Relaxed point defects in Mg2ZrO4 (C2/m)

Each is one defect in a periodic cell, named by the atoms that it adds and removes. Nearby atoms may have rearranged, and its site needn't be the most stable one. Unless it was free, the lattice is the bulk crystal's, which may come from another functional.

One interstitial P atom (Mg18O36PZr9, charge +5), loosely relaxed in r2SCAN:
64
Lattice="-6.9105 -5.0003 4.9427 6.9105 -5.0003 -4.9427 9.5159 0 4.9518" pbc="T T T"
Mg 4.647 -6.513 -2.569
Mg 4.635 -3.332 -2.511
Mg 10.221 -4.992 -2.441
O 4.103 -4.971 -1.556
O 6.093 -6.801 -1.098
O 11.778 -5.007 -1.005
O 6.296 -3.333 -1.005
O 3.387 -8.334 -0.752
Zr 0.15 -3.344 -0.064
Zr 10.939 -6.647 -0.012
P 2.132 -8.336 0.099
Zr 5.384 -4.966 0.069
Zr 10.954 -3.33 0.074
Zr 5.381 -1.701 0.068
Zr 5.467 -8.333 0.179
O 1.842 -9.573 0.972
O 1.845 -7.098 0.971
O 4.54 -3.334 1.04
O -0.684 -8.332 1.118
O 4.667 -6.637 1.141
O -0.746 -5.085 1.146
O 10.139 -5.02 1.09
O -0.744 -1.586 1.14
O 12.364 -6.705 1.588
O 6.788 -4.975 1.611
O 1.304 -3.335 1.638
O 12.308 -3.333 1.587
O 6.784 -1.689 1.611
O 6.749 -8.333 1.669
Mg 8.576 -8.334 2.213
Mg 8.631 -4.955 2.304
Mg 8.626 -1.712 2.304
Mg -2.266 -5.158 2.376
Mg 3.164 -3.336 2.422
Mg 3.312 -6.68 2.502
Mg 6.279 -6.614 2.591
Mg 11.798 -5.013 2.56
Mg 6.318 -3.334 2.633
Mg 0.82 -8.332 2.683
Mg 0.749 -4.831 2.73
Mg 0.751 -1.839 2.729
O 8.203 -6.701 3.299
O 2.647 -8.337 3.357
O -2.814 -6.699 3.389
O 2.591 -5.077 3.361
O 8.211 -3.335 3.425
O 2.593 -1.596 3.361
O -0.82 -4.867 3.846
O 4.871 -6.662 3.935
O 10.375 -5.045 3.948
O 4.786 -3.337 3.874
O 10.514 -8.334 3.96
O 10.368 -1.628 3.955
Zr 9.312 -6.561 4.9
Zr 4.027 -5.028 4.931
Zr 9.31 -0.1 4.896
O 3.226 -6.649 6.037
O 3.197 -3.336 6.018
O -2.246 -5.029 6.084
O 5.451 -4.965 6.531
Mg 4.778 -3.334 7.266
Mg 4.882 -6.656 7.505
Mg -0.635 -5.051 7.534
O 1.288 -4.968 8.241

One interstitial P atom (Mg18O36PZr9, charge -2, atomic moments summing to 0.6 μB), loosely relaxed in r2SCAN:
64
Lattice="-6.9105 -5.0003 4.9427 6.9105 -5.0003 -4.9427 9.5159 0 4.9518" pbc="T T T"
O 7.985 -5.126 -3.016
Mg 4.663 -6.616 -2.65
Mg 9.955 -5.018 -2.589
Mg 4.663 -3.336 -2.6
O 4.171 -4.994 -1.631
O 11.832 -5.001 -0.97
O 6.304 -3.335 -0.991
O 6.25 -6.711 -0.916
Zr 0.17 -6.719 -0.001
Zr 10.937 -6.67 0.009
Zr 5.482 -5.006 0.018
Zr -0.028 -3.335 0.045
Zr 5.484 -1.661 0.016
Zr 5.137 -8.335 0.071
P 2.363 -8.342 0.182
O -0.828 -8.338 0.987
O -0.874 -4.986 0.951
O -0.866 -1.681 0.958
O 10.092 -5.002 1.053
O 4.604 -3.333 1.056
O 4.604 -6.512 1.164
O 6.649 -8.332 1.614
O 12.272 -6.663 1.596
O 6.847 -4.978 1.59
O 12.29 -3.334 1.605
O 6.847 -1.689 1.59
O 1.303 -3.336 1.676
O 1.062 -6.545 1.929
Mg 8.568 -8.332 2.34
Mg 3.037 -6.657 2.342
Mg -2.251 -5.052 2.29
Mg 8.692 -5.014 2.433
Mg 3.197 -3.335 2.384
Mg 8.693 -1.654 2.43
Mg 0.78 -8.337 2.616
Mg 6.304 -6.638 2.58
Mg 11.814 -4.999 2.57
Mg 6.353 -3.334 2.568
Mg 0.788 -4.889 2.757
Mg 0.784 -1.78 2.751
O -2.569 -3.336 3.086
O -2.736 -6.675 3.308
O 2.692 -8.335 3.374
O 8.167 -6.647 3.376
O 2.722 -4.983 3.362
O 8.213 -3.333 3.352
O 2.718 -1.692 3.368
O 10.152 -8.325 3.53
O 10.43 -4.99 3.928
O 4.94 -3.335 3.926
O 10.428 -1.68 3.925
O 4.924 -6.67 3.976
O -0.656 -4.955 4.031
Zr 4.057 -8.334 4.935
Zr 4.027 -5 4.949
Zr -6.732 -4.949 4.937
O 3.069 -3.336 5.83
O 3.182 -6.667 5.994
O -2.306 -5.155 6.108
O 5.36 -5.006 6.537
Mg 4.904 -6.67 7.513
Mg -0.604 -5.028 7.522
Mg 4.966 -3.335 7.49
O 1.263 -5.019 8.316

One interstitial P atom (Mg18O36PZr9, atomic moments summing to 0.6 μB), loosely relaxed in r2SCAN:
64
Lattice="-6.9105 -5.0003 4.9427 6.9105 -5.0003 -4.9427 9.5159 0 4.9518" pbc="T T T"
O 8.159 -5.081 -3.324
Mg 4.618 -6.675 -2.581
Mg 10.036 -5.053 -2.607
Mg 4.617 -3.354 -2.586
O 4.065 -5.003 -1.607
O 6.226 -6.55 -1.109
O 11.761 -5.049 -1.053
O 6.253 -3.369 -1.063
Zr 5.466 -8.277 -0.031
Zr 5.431 -5.014 -0.032
Zr 10.925 -3.386 -0.021
Zr 5.33 -1.763 0.047
O -0.884 -8.371 1
O 4.576 -6.715 0.956
O 10.075 -5.048 1.03
O 4.592 -3.365 1.036
O -0.893 -1.759 0.982
O -0.774 -5.029 1.078
O 1.472 -3.297 1.351
O 1.358 -6.768 1.5
O 12.273 -6.717 1.591
O 6.742 -5.053 1.605
O 12.279 -3.357 1.575
O 6.673 -8.332 1.68
O 6.677 -1.756 1.709
Mg -2.424 -5.013 2.084
Mg 0.966 -4.984 2.23
Mg 3.2 -6.779 2.323
Mg 8.633 -5.06 2.35
Mg 8.577 -8.387 2.367
Mg 3.214 -3.32 2.361
Mg 8.594 -1.709 2.385
Mg 11.762 -5.034 2.524
Mg 0.802 -8.374 2.565
Mg 6.26 -6.668 2.634
Mg 6.268 -3.431 2.636
Mg 0.817 -1.834 2.604
O 2.79 -5.051 3.107
O -2.685 -6.589 3.235
O -2.688 -3.449 3.246
O 2.669 -8.398 3.325
O 8.158 -3.402 3.328
O 2.683 -1.703 3.335
O 8.138 -6.71 3.355
O 0.333 -3.908 3.832
O 10.363 -8.402 3.893
O 4.791 -6.708 3.907
O 10.338 -5.07 3.866
O 4.801 -3.4 3.924
O 10.345 -1.676 3.856
P 0.669 -5.251 4.789
Zr 9.525 -6.75 4.886
Zr 3.737 -5.057 4.942
Zr 9.538 -3.347 4.866
Zr 4.019 -1.719 4.93
Zr 9.483 -0.06 4.961
O -2.373 -5.018 5.857
O 3.135 -6.795 6.007
O 3.106 -3.314 5.989
O 5.228 -5.032 6.445
Mg 4.848 -6.695 7.445
Mg -0.636 -5.036 7.531
Mg 4.857 -3.379 7.473
O 1.221 -5.04 8.308

One interstitial P atom (Mg18O36PZr9, charge +2, atomic moments summing to 0.6 μB), loosely relaxed in r2SCAN:
64
Lattice="-6.9105 -5.0003 4.9427 6.9105 -5.0003 -4.9427 9.5159 0 4.9518" pbc="T T T"
O 8.573 -4.938 -3.573
Mg 4.624 -6.617 -2.61
Mg 4.62 -3.333 -2.595
Mg 10.212 -5.003 -2.246
O 4.176 -4.985 -1.606
O 6.44 -6.599 -1.01
O 11.775 -4.987 -1.019
O 6.403 -3.324 -1.008
Zr 5.657 -8.196 -0.093
Zr 10.911 -6.686 0.078
Zr 5.425 -4.956 0.052
Zr 10.914 -3.28 0.082
O 4.643 -6.664 1.003
O -0.835 -4.983 1.041
O 4.602 -3.296 1.007
O -0.772 -8.401 1.097
O 10.075 -4.986 1.065
O -0.753 -1.565 1.11
O 1.344 -6.652 1.569
O 12.276 -6.656 1.619
O 6.762 -4.97 1.638
O 1.348 -3.322 1.573
O 12.267 -3.305 1.632
O 6.714 -8.364 1.656
O 6.687 -1.588 1.659
Mg -2.287 -4.983 2.322
Mg 8.621 -1.678 2.341
Mg 8.636 -8.284 2.358
Mg 3.207 -6.667 2.371
Mg 8.626 -4.978 2.392
Mg 3.202 -3.312 2.395
Mg 0.863 -8.278 2.542
Mg 0.876 -1.676 2.51
Mg 6.288 -6.644 2.603
Mg 0.87 -4.989 2.556
Mg 11.8 -4.984 2.591
Mg 6.289 -3.303 2.611
O -2.702 -6.648 3.317
O 2.722 -4.993 3.331
O -2.657 -3.302 3.3
O 2.669 -8.316 3.387
O 8.151 -6.655 3.367
O 8.157 -3.299 3.37
O 2.653 -1.662 3.395
O 10.305 -8.304 3.88
O 4.864 -6.671 3.928
O 10.364 -4.988 3.923
O 4.853 -3.302 3.922
O 10.332 -1.66 3.899
O -0.521 -4.982 3.989
Zr -1.342 -6.734 4.868
Zr 9.515 -6.635 4.942
Zr 4.027 -4.99 4.938
Zr 9.544 -3.34 4.929
P -4.101 -4.525 5.126
O -2.688 -5.013 5.834
O 3.139 -6.639 5.978
O 3.155 -3.326 5.992
O 5.364 -4.981 6.54
Mg 4.887 -3.329 7.513
Mg 4.905 -6.624 7.557
Mg -0.563 -4.975 7.645
O 1.27 -4.987 8.254
Zr 2.482 -5.002 9.787

One interstitial P atom (Mg18O36PZr9, charge +4, atomic moments summing to 0.7 μB), loosely relaxed in r2SCAN:
64
Lattice="-6.9105 -5.0003 4.9427 6.9105 -5.0003 -4.9427 9.5159 0 4.9518" pbc="T T T"
Mg 4.593 -6.652 -2.471
Mg 4.616 -3.335 -2.507
Mg 10.222 -4.992 -2.422
O 4.101 -4.998 -1.556
O 6.221 -6.723 -1.021
O 11.771 -4.998 -1.017
O 6.279 -3.333 -1.012
Zr 0.118 -3.337 -0.052
Zr 10.937 -6.645 0
Zr 5.409 -8.334 0.082
Zr 5.394 -4.984 0.055
Zr 10.94 -3.335 0.081
Zr 5.391 -1.683 0.055
P 2.203 -8.335 0.29
O 4.559 -3.335 1.048
O 1.711 -9.588 1.134
O -0.748 -8.332 1.078
O 1.713 -7.08 1.132
O 4.603 -6.648 1.092
O 10.104 -5.007 1.085
O -0.789 -5.078 1.158
O -0.785 -1.588 1.158
O 12.33 -6.651 1.525
O 6.708 -8.333 1.643
O 6.765 -4.99 1.64
O 1.298 -3.334 1.628
O 12.283 -3.334 1.615
O 6.763 -1.676 1.639
Mg 8.54 -8.334 2.16
Mg 8.613 -4.964 2.316
Mg 8.61 -1.705 2.313
Mg 3.17 -3.336 2.415
Mg 3.312 -6.681 2.52
Mg -2.319 -5.018 2.472
Mg 6.266 -6.643 2.578
Mg 11.792 -5.02 2.567
Mg 6.287 -3.334 2.624
Mg 0.813 -8.334 2.702
Mg 0.773 -4.86 2.703
Mg 0.774 -1.808 2.702
O 8.218 -6.724 3.292
O 2.606 -5.066 3.345
O 2.608 -1.608 3.345
O 2.644 -8.337 3.39
O -2.811 -6.673 3.386
O 8.194 -3.334 3.42
O -3.017 -3.334 3.494
O 4.861 -6.673 3.925
O -0.691 -4.947 3.922
O 4.783 -3.337 3.886
O 10.698 -8.333 4.041
O 10.361 -5.04 3.968
O 10.359 -1.628 3.971
Zr 9.29 -6.564 4.925
Zr 4.025 -5.028 4.942
Zr 9.289 -0.099 4.924
O 3.192 -6.665 6.029
O -2.309 -5.019 6.035
O 3.215 -3.335 6.046
O 5.418 -5.019 6.467
Mg 4.868 -3.335 7.274
Mg 4.879 -6.65 7.51
Mg -0.646 -5.023 7.519
O 1.306 -4.947 8.233

One interstitial N atom (Mg18NO36Zr9, charge -3), loosely relaxed in r2SCAN:
64
Lattice="-6.9105 -5.0003 4.9427 6.9105 -5.0003 -4.9427 9.5159 0 4.9518" pbc="T T T"
O 8.169 -4.932 -3.316
Mg 10.068 -4.985 -2.648
Mg 4.631 -3.202 -2.617
Mg 4.67 -6.667 -2.53
O 4.212 -4.934 -1.626
O 6.327 -6.666 -1.048
O 11.845 -5.007 -0.992
O 6.657 -3.56 -0.74
Zr 10.949 -3.341 0.005
Zr 5.518 -8.335 0.052
Zr 5.519 -4.997 0.052
Zr -0.228 -6.67 0.32
O 10.055 -5.007 1.002
O 4.649 -3.388 1.046
O -0.854 -1.668 1.047
O 4.706 -6.665 1.098
O 1.591 -6.669 1.291
O 6.787 -1.666 1.513
O 1.26 -3.4 1.626
O 12.226 -3.3 1.647
O 6.829 -8.289 1.685
O 12.254 -6.667 1.661
O 6.829 -5.044 1.686
Mg 3.253 -6.667 2.314
Mg -2.281 -5.133 2.325
Mg 3.158 -3.349 2.295
Mg 8.626 -1.668 2.309
Mg 8.694 -8.314 2.473
N -0.721 -6.669 2.47
Mg 8.696 -5.021 2.472
Mg 6.293 -3.313 2.478
Mg 0.802 -1.667 2.53
Mg 0.842 -8.201 2.617
Mg 6.363 -6.666 2.642
Mg 0.84 -5.134 2.615
Mg 11.83 -4.986 2.657
O 2.763 -8.301 3.307
O 2.761 -5.034 3.306
O -2.698 -3.402 3.315
O 8.16 -3.29 3.267
O 2.735 -1.667 3.29
O 8.201 -6.667 3.44
O -3.03 -6.666 3.653
O 10.338 -8.393 3.903
O 10.338 -4.945 3.905
O 4.933 -3.327 3.948
O 10.282 -1.666 3.854
O 4.95 -6.667 3.986
O -0.253 -4.773 4.202
Zr -1.207 -6.669 4.622
Zr 4.038 -4.992 4.946
Zr 9.472 -3.337 4.898
Zr 4.038 -1.667 4.947
O 8.327 -8.561 5.689
O 8.334 -4.777 5.693
O 3.129 -6.666 5.908
O 3.142 -3.327 5.943
O -2.261 -4.943 5.99
O 5.315 -5.033 6.585
Mg -0.618 -5.02 7.422
Mg 4.824 -6.666 7.58
Mg 4.92 -3.349 7.599
O 1.249 -5.046 8.209
Zr 2.558 -4.998 9.843

One interstitial N atom (Mg18NO36Zr9, charge -1), loosely relaxed in r2SCAN:
64
Lattice="-6.9105 -5.0003 4.9427 6.9105 -5.0003 -4.9427 9.5159 0 4.9518" pbc="T T T"
N 7.952 -4.911 -3.083
Mg 4.631 -6.674 -2.567
Mg 10.072 -4.992 -2.573
Mg 4.623 -3.313 -2.556
O 4.162 -4.996 -1.602
O 6.316 -6.695 -1.007
O 11.853 -4.997 -0.988
O 6.313 -3.288 -0.998
Zr 5.468 -8.335 0.032
Zr 10.971 -6.656 0.013
Zr 5.496 -4.996 -0.013
Zr 0.072 -0.028 0.031
Zr 5.429 -1.653 0.053
O 1.967 -0.45 0.801
O -0.98 -8.242 0.97
O 4.622 -6.644 1.047
O 10.093 -4.981 1.023
O -0.924 -1.744 0.981
O -0.892 -5.01 1.057
O 4.602 -3.353 1.056
O 6.823 -8.314 1.599
O 12.271 -6.663 1.637
O 1.334 -6.622 1.612
O 6.819 -5 1.569
O 1.304 -3.352 1.62
O 12.268 -3.318 1.639
O 6.8 -1.686 1.607
Mg 8.683 -8.339 2.421
Mg 3.207 -6.617 2.376
Mg -2.301 -5 2.404
Mg 8.687 -5.001 2.39
Mg 3.171 -3.329 2.382
Mg 8.67 -1.687 2.418
Mg 6.341 -6.653 2.565
Mg 0.819 -4.987 2.571
Mg 11.793 -4.993 2.592
Mg 6.314 -3.353 2.569
Mg 0.845 -1.728 2.632
Mg 0.881 -8.172 2.707
O 2.791 -8.282 3.339
O 8.182 -6.651 3.334
O -2.788 -6.66 3.382
O 2.701 -4.984 3.372
O 8.132 -3.379 3.357
O -2.773 -3.331 3.37
O 2.736 -1.675 3.369
O 10.264 -1.769 3.796
O 10.346 -8.302 3.914
O 4.94 -6.626 3.935
O -0.593 -5.006 3.932
O 10.356 -5.005 3.905
O 4.908 -3.336 3.932
Zr 9.482 -3.342 4.942
Zr 4.076 -8.317 4.954
Zr 9.461 -6.688 4.975
Zr 4.028 -4.993 4.976
O 3.145 -6.67 5.935
O 3.178 -3.318 5.984
O -2.213 -4.977 6.063
O 5.338 -4.998 6.592
Mg -0.559 -4.996 7.523
Mg 4.873 -6.666 7.554
Mg 4.877 -3.322 7.551
O 1.277 -5.003 8.286

One interstitial N atom (Mg18NO36Zr9, charge +3), loosely relaxed in r2SCAN:
64
Lattice="-6.9105 -5.0003 4.9427 6.9105 -5.0003 -4.9427 9.5159 0 4.9518" pbc="T T T"
Mg 4.615 -6.614 -2.626
Mg 4.615 -3.361 -2.628
Mg 10.198 -4.981 -2.205
O 4.179 -4.987 -1.609
O 11.737 -4.982 -1.003
O 6.422 -6.611 -0.916
O 6.422 -3.358 -0.916
Zr 5.595 -8.194 -0.077
Zr 5.594 -1.778 -0.079
Zr 0.036 -6.63 -0.008
Zr 0.036 -3.339 -0.01
Zr 10.871 -6.689 0.105
Zr 5.356 -4.986 0.104
Zr 10.87 -3.277 0.107
O 4.55 -6.692 0.998
O -0.839 -4.982 1.047
O 4.55 -3.277 0.999
O 1.963 -9.971 1.052
O 10.028 -4.984 1.076
O -0.675 -8.448 1.174
O -0.676 -1.517 1.176
O 12.259 -6.651 1.607
O 1.339 -6.621 1.595
O 1.338 -3.346 1.593
O 12.258 -3.319 1.61
O 6.625 -8.387 1.705
O 6.686 -4.982 1.699
O 6.619 -1.573 1.704
Mg 8.59 -8.281 2.345
Mg -2.299 -4.985 2.339
Mg 8.584 -1.68 2.34
Mg 3.185 -6.648 2.42
Mg 8.576 -4.982 2.405
Mg 3.184 -3.315 2.419
Mg 0.802 -8.16 2.627
Mg 0.839 -4.984 2.584
Mg 11.797 -4.986 2.6
Mg 0.801 -1.808 2.627
Mg 6.266 -6.663 2.666
Mg 6.264 -3.3 2.664
O -2.685 -6.682 3.314
O -2.685 -3.291 3.314
O 2.607 -8.333 3.363
O 8.149 -6.674 3.397
O 2.681 -4.982 3.376
O 8.151 -3.287 3.392
O 2.606 -1.63 3.36
O 10.366 -8.314 3.922
O 4.804 -6.676 3.938
O 10.372 -4.983 3.94
O 4.803 -3.291 3.937
O 10.372 -1.65 3.927
O -0.561 -4.985 4.017
Zr 3.994 -4.984 4.967
N -3.988 -4.979 5.148
O -2.85 -4.979 5.769
O 3.104 -6.648 5.995
O 3.107 -3.318 5.996
O 5.336 -4.985 6.572
Mg 4.913 -6.646 7.554
Mg 4.911 -3.323 7.551
Mg -0.557 -4.981 7.736
O 1.285 -4.982 8.265
Zr 2.53 -4.986 9.76

One interstitial N atom (Mg18NO36Zr9, atomic moments summing to 0.7 μB), loosely relaxed in r2SCAN:
64
Lattice="-6.9105 -5.0003 4.9427 6.9105 -5.0003 -4.9427 9.5159 0 4.9518" pbc="T T T"
Zr 6.848 -5.028 -4.839
O 8.163 -4.986 -3.223
Mg 4.645 -6.601 -2.532
Mg 10.061 -4.967 -2.522
Mg 4.576 -3.29 -2.509
O 4.123 -4.967 -1.554
O 6.324 -6.624 -0.977
O 11.814 -4.96 -0.994
O 6.305 -3.301 -0.977
Zr 5.436 -8.318 0.015
Zr 10.967 -6.625 0.012
Zr 5.454 -4.975 0.043
Zr 0 -3.332 0.021
Zr -0.092 -6.6 0.107
Zr 10.938 -3.303 0.06
Zr 5.448 -1.645 0.061
O 4.589 -6.667 1.048
O -0.915 -8.301 1.076
O -0.872 -5.026 1.09
O 10.083 -4.99 1.074
O 4.602 -3.313 1.082
O -0.866 -1.686 1.073
O 6.798 -8.325 1.595
O 1.309 -6.671 1.633
O 12.327 -6.598 1.58
O 6.784 -5.004 1.642
O 1.303 -3.331 1.658
O 12.233 -3.285 1.671
O 6.791 -1.64 1.658
Mg 8.647 -8.326 2.311
Mg 3.182 -6.674 2.407
Mg -2.253 -5.011 2.435
Mg 8.657 -5.003 2.421
Mg 3.179 -3.316 2.417
Mg 8.675 -1.679 2.442
Mg 0.819 -8.31 2.64
Mg 6.327 -6.676 2.591
Mg 0.859 -4.998 2.622
Mg 11.771 -4.978 2.617
Mg 6.309 -3.325 2.595
Mg 0.835 -1.674 2.635
O -2.684 -3.296 3.286
O 2.684 -8.312 3.41
O 8.219 -6.706 3.357
O -2.799 -6.632 3.414
O 2.724 -4.998 3.356
O 8.135 -3.359 3.399
O 2.705 -1.648 3.387
O 10.495 -8.177 3.945
O 4.892 -6.687 3.913
O 4.879 -3.294 3.921
O 10.303 -1.812 3.91
O -0.582 -5.004 3.953
O 10.338 -5.015 3.96
N -5.266 -4.402 3.955
Zr 4.076 -5.001 4.936
O 3.177 -6.604 6.008
O -2.333 -4.964 6.011
O 3.268 -3.332 6.049
O 5.518 -5.025 6.388
Mg 5.034 -3.339 7.341
Mg 4.859 -6.554 7.57
Mg -0.574 -4.97 7.554
O 1.332 -4.952 8.297

One interstitial N atom (Mg18NO36Zr9, charge +2, atomic moments summing to 0.8 μB), loosely relaxed in r2SCAN:
64
Lattice="-6.9105 -5.0003 4.9427 6.9105 -5.0003 -4.9427 9.5159 0 4.9518" pbc="T T T"
O 8.765 -4.984 -3.758
Mg 4.623 -6.609 -2.634
Mg 4.622 -3.357 -2.633
Mg 10.205 -4.984 -2.283
O 4.18 -4.984 -1.614
O 11.741 -4.984 -1.011
O 6.417 -6.632 -0.937
O 6.416 -3.335 -0.936
Zr 5.553 -8.227 -0.06
Zr 5.551 -1.739 -0.061
Zr 0.02 -6.628 0.006
Zr 0.019 -3.338 0.004
Zr 10.869 -6.684 0.093
Zr 5.403 -4.984 0.074
Zr 10.869 -3.283 0.092
O 4.568 -6.669 1.01
O 4.568 -3.298 1.01
O -0.698 -8.44 1.146
O -0.852 -4.983 1.051
O 10.039 -4.983 1.091
O -0.696 -1.524 1.147
O 12.253 -6.654 1.62
O 1.332 -6.625 1.602
O 1.332 -3.34 1.599
O 12.252 -3.31 1.622
O 6.64 -8.386 1.704
O 6.714 -4.984 1.683
O 6.638 -1.579 1.703
Mg -2.302 -4.982 2.343
Mg 8.604 -8.282 2.371
Mg 3.187 -6.654 2.418
Mg 8.587 -4.983 2.417
Mg 3.186 -3.311 2.418
Mg 8.602 -1.682 2.369
Mg 0.833 -8.22 2.59
Mg 6.262 -6.662 2.647
Mg 0.841 -4.982 2.598
Mg 11.79 -4.983 2.597
Mg 6.261 -3.306 2.646
Mg 0.834 -1.746 2.588
O -2.665 -6.685 3.284
O -2.663 -3.281 3.283
O 2.629 -8.332 3.384
O 8.135 -6.665 3.405
O 2.691 -4.983 3.366
O 8.134 -3.301 3.403
O 2.629 -1.636 3.385
O 10.338 -8.276 3.893
O 4.819 -6.669 3.945
O 10.368 -4.983 3.946
O 4.819 -3.3 3.946
O 10.337 -1.689 3.893
O -0.551 -4.984 4.024
Zr 3.982 -4.985 4.978
N -4.081 -4.983 5.128
O -2.828 -4.983 5.752
O 3.082 -6.651 5.974
O 3.084 -3.318 5.974
O 5.318 -4.981 6.593
Mg 4.934 -6.643 7.592
Mg 4.936 -3.32 7.594
Mg -0.542 -4.983 7.732
O 1.304 -4.983 8.288
Zr 2.595 -4.983 9.78

One interstitial Al atom (AlMg18O36Zr9, charge +3), loosely relaxed in r2SCAN:
64
Lattice="-6.9105 -5.0003 4.9427 6.9105 -5.0003 -4.9427 9.5159 0 4.9518" pbc="T T T"
O 8.235 -5.003 -3.293
Mg 4.616 -3.314 -2.662
Mg 4.623 -6.635 -2.612
Mg 10.078 -4.951 -2.455
O 4.194 -4.966 -1.66
O 11.728 -4.965 -1.082
O 6.352 -6.681 -0.992
O 6.38 -3.329 -0.98
O 1.365 -8.345 -0.813
Zr 5.504 -1.815 -0.057
Zr 0.022 -6.651 -0.012
Zr 5.382 -5.042 0.009
Zr 0.091 -3.326 -0.042
Al 2.917 -7.974 0.116
Zr 10.873 -3.327 0.072
Zr 0.066 -0.066 0.052
O 4.265 -6.704 0.738
O -0.774 -8.305 1.023
O 10.091 -5.01 1.05
O 4.588 -3.343 1
O -0.828 -1.665 1.024
O -0.725 -5.121 1.131
O 1.692 -6.937 1.305
O 12.319 -6.629 1.523
O 1.323 -3.342 1.607
O 12.284 -3.307 1.578
O 6.687 -8.335 1.736
O 6.689 -5.084 1.669
O 6.645 -1.552 1.684
Mg 8.618 -8.354 2.222
Mg 8.65 -4.997 2.342
Mg -2.271 -4.976 2.415
Mg 3.185 -3.341 2.391
Mg 8.644 -1.653 2.366
Mg 3.304 -6.675 2.517
Mg 11.814 -4.983 2.538
Mg 0.85 -8.353 2.573
Mg 0.86 -4.998 2.553
Mg 6.304 -3.336 2.596
Mg 0.859 -1.678 2.581
Mg 6.436 -6.671 2.793
O -2.732 -6.663 3.345
O 8.349 -6.741 3.296
O 8.196 -3.334 3.328
O 2.664 -5.027 3.357
O -2.895 -3.221 3.444
O 2.698 -1.674 3.353
O 2.616 -8.291 3.468
O 4.857 -6.672 3.874
O 10.415 -4.997 3.928
O 4.852 -3.343 3.887
O -0.595 -5.002 3.952
O 10.44 -1.685 3.952
Zr 4.049 -5.001 4.932
Zr 4.037 -1.649 4.909
Zr -1.237 -3.341 4.95
O -2.921 -4.297 5.782
O 3.186 -6.625 6.014
O 3.23 -3.335 6.019
O 5.447 -4.999 6.48
Mg 4.867 -3.322 7.309
Mg 4.911 -6.642 7.497
Mg -0.483 -4.977 7.778
O 1.428 -4.933 8.276

One interstitial Al atom (AlMg18O36Zr9, charge +1), loosely relaxed in r2SCAN:
64
Lattice="-6.9105 -5.0003 4.9427 6.9105 -5.0003 -4.9427 9.5159 0 4.9518" pbc="T T T"
O 8.336 -4.782 -3.478
Mg 4.655 -6.645 -2.538
Mg 10.206 -4.987 -2.473
Mg 4.62 -3.334 -2.514
O 4.117 -5.004 -1.57
O 6.288 -3.331 -1.087
O 6.265 -6.662 -1.05
O 11.841 -5 -1.022
Zr 5.494 -4.996 0.002
Zr 16.253 -5.031 -0.024
Zr 0.071 -3.33 -0.031
Zr 5.168 -8.329 0.089
Zr 11.024 -3.332 0.06
Al 2.313 -8.334 0.486
O -0.981 -8.333 0.921
O 4.694 -6.488 1.142
O -0.813 -5.056 1.056
O 10.142 -5.002 1.053
O 4.647 -3.334 1.06
O -0.814 -1.61 1.058
O 1.428 -6.884 1.464
O 6.676 -8.332 1.58
O 12.319 -6.645 1.556
O 6.886 -4.964 1.574
O 1.318 -3.332 1.613
O 6.883 -1.701 1.575
O 12.289 -3.334 1.654
Mg 8.536 -8.333 2.142
Mg -2.255 -5.022 2.405
Mg 8.696 -4.971 2.351
Mg 3.203 -3.333 2.38
Mg 8.693 -1.695 2.351
Mg 3.297 -6.68 2.472
Mg 6.314 -6.627 2.51
Mg 6.324 -3.333 2.547
Mg 0.825 -4.992 2.597
Mg 11.804 -5.02 2.583
Mg 0.827 -1.669 2.594
Mg 0.891 -8.333 2.764
O 8.245 -6.717 3.248
O -2.78 -3.333 3.232
O 2.681 -5.031 3.349
O 2.682 -1.636 3.349
O -2.794 -6.665 3.371
O 8.196 -3.334 3.398
O 2.71 -8.334 3.462
O 4.933 -6.665 3.92
O -0.65 -5.006 3.892
O 10.36 -5.015 3.93
O 4.879 -3.335 3.896
O 10.36 -1.65 3.927
O 10.625 -8.337 4.082
Zr -1.42 -6.666 4.945
Zr 9.347 -6.637 4.921
Zr 4.069 -5.015 4.937
Zr 4.07 -1.653 4.936
O 3.229 -6.665 5.996
O 3.23 -3.333 6.018
O -2.216 -5.176 6.087
O 5.409 -5.022 6.497
Mg 4.892 -3.334 7.377
Mg 4.894 -6.648 7.524
Mg -0.599 -5.038 7.451
O 1.332 -4.95 8.19

One interstitial Al atom (AlMg18O36Zr9, charge -1), loosely relaxed in r2SCAN:
64
Lattice="-6.9105 -5.0003 4.9427 6.9105 -5.0003 -4.9427 9.5159 0 4.9518" pbc="T T T"
O 8.107 -4.999 -3.159
Mg 10.081 -4.943 -2.582
Mg 4.621 -3.337 -2.585
Mg 4.638 -6.665 -2.538
O 4.137 -4.996 -1.589
O 6.217 -6.737 -1.034
O 11.871 -4.965 -0.99
O 6.346 -3.33 -1.026
Al 2.625 -8.843 -0.212
Zr 10.979 -6.611 -0.056
Zr 5.516 -4.984 -0.013
Zr 0.129 -0.079 -0.019
Zr 5.305 -8.315 0.184
O -0.882 -8.337 0.976
O 10.12 -5.002 1.045
O 4.661 -3.332 1.046
O -0.848 -1.691 1.048
O -0.909 -4.994 1.064
O 4.712 -6.479 1.163
O 12.336 -6.622 1.525
O 6.902 -4.978 1.549
O 1.32 -3.336 1.633
O 6.92 -1.699 1.585
O 6.721 -8.328 1.669
O 1.24 -6.639 1.67
O 12.247 -3.29 1.676
Mg 8.603 -8.301 2.278
Mg 3.145 -6.73 2.289
Mg -2.29 -4.992 2.417
Mg 8.713 -4.988 2.411
Mg 3.204 -3.326 2.357
Mg 8.727 -1.722 2.415
Mg 6.33 -3.343 2.535
Mg 0.841 -8.304 2.628
Mg 6.329 -6.6 2.567
Mg 0.821 -4.97 2.625
Mg 11.78 -4.999 2.593
Mg 0.8 -1.709 2.635
O -2.714 -6.673 3.345
O 8.2 -6.683 3.319
O 2.729 -5.021 3.307
O 2.714 -1.646 3.339
O 2.695 -8.314 3.441
O -2.966 -3.354 3.369
O 8.114 -3.372 3.402
O 10.285 -1.86 3.842
O 10.333 -4.978 3.919
O -0.662 -4.923 3.924
O 4.889 -3.316 3.881
O 10.676 -7.96 3.985
O 4.961 -6.673 3.956
Zr -1.375 -6.659 4.95
Zr 4.048 -5.039 4.889
Zr 4.074 -8.298 4.985
Zr 9.426 -6.643 4.998
Zr 9.477 -3.361 4.975
O 3.175 -6.626 5.95
O 3.194 -3.311 5.974
O -2.16 -5.208 6.144
O 5.425 -5.001 6.437
Mg 4.799 -3.3 7.23
Mg -0.529 -5.054 7.531
Mg 4.908 -6.572 7.624
O 1.426 -4.955 8.23
